Relaxed surfaces of TiTaAl2 (P4/mmm)

Miller indices refer to the conventional cell with roughly a = 4.0 Å, c = 4.1 Å. A slab's termination, or an adsorbate's site, needn't be the most stable one. Unless it was free, the lattice is the bulk crystal's, which may come from another functional.

A (100) slab (4 Al, 2 Ta and 2 Ti atoms), relaxed in RPBE with the first 4 atoms held:
8
Lattice="4.0279 0 0 0 4.1307 0 0 0 20.9418" pbc="T T F"
Al 2.014 2.065 6.23
Ti 0 0 6.269
Ta 2.014 0 8.214
Al 0 2.065 8.214
Ti 0 0 10.252
Al 2.014 2.065 10.283
Ta 2.014 0 12.186
Al 0 2.065 12.3

A (100) slab with CO added as an adsorbate (8 Al, 1 C, 1 O, 4 Ta and 4 Ti atoms), relaxed in RPBE with the first 8 atoms held:
18
Lattice="4.0279 4.1307 0 -4.0279 4.1307 0 0 0 20.9418" pbc="T T F"
Al -2.014 2.065 6.23
Al 2.014 2.065 6.23
Ti 0 0 6.269
Ti 0 4.131 6.269
Al 0 2.065 8.214
Ta -2.014 4.131 8.214
Ta 2.014 4.131 8.214
Al 0 6.196 8.214
Al 2.013 2.07 10.287
Ti -3.999 4.129 10.252
Ti -0.029 4.128 10.251
Al 2.014 6.187 10.289
Ta -2.014 4.133 12.187
Al -0.003 2.062 12.297
Ta 2.014 4.12 12.273
Al 0.003 6.192 12.297
C 2.015 4.066 14.392
O 2.018 4.038 15.555

A (100) slab with CO added as an adsorbate (8 Al, 1 C, 1 O, 4 Ta and 4 Ti atoms), relaxed in RPBE with the first 8 atoms held:
18
Lattice="4.0279 4.1307 0 -4.0279 4.1307 0 0 0 20.9418" pbc="T T F"
Al 0 2.065 6.18
Al 0 6.196 6.18
Ta -2.014 4.131 6.29
Ta 2.014 4.131 6.29
Ti 0 0 8.214
Al -2.014 2.065 8.214
Al 2.014 2.065 8.214
Ti 0 4.131 8.214
Al 0 6.201 10.232
Al 0 2.055 10.252
Ta -2.011 4.137 10.3
Ta 2.01 4.138 10.3
Al -1.945 2.055 12.222
Al 1.944 2.056 12.221
Ti -0.002 4.396 12.415
Ti -0.001 8.147 12.355
C -0.002 6.162 13.411
O -0.002 7.248 14.144

A (100) slab (8 Al, 4 Ta and 4 Ti atoms), relaxed in RPBE with the first 8 atoms held:
16
Lattice="4.0279 4.1307 0 -4.0279 4.1307 0 0 0 20.9418" pbc="T T F"
Al -2.014 2.065 6.23
Al 2.014 2.065 6.23
Ti 0 0 6.269
Ti 0 4.131 6.269
Al 0 2.065 8.214
Ta -2.014 4.131 8.214
Ta 2.014 4.131 8.214
Al 0 6.196 8.214
Ti 0 0 10.252
Al -2.014 2.065 10.286
Al 2.014 2.065 10.286
Ti 0 4.131 10.252
Ta -2.014 4.131 12.188
Ta 2.014 4.13 12.188
Al 0 2.065 12.301
Al 0 6.196 12.301
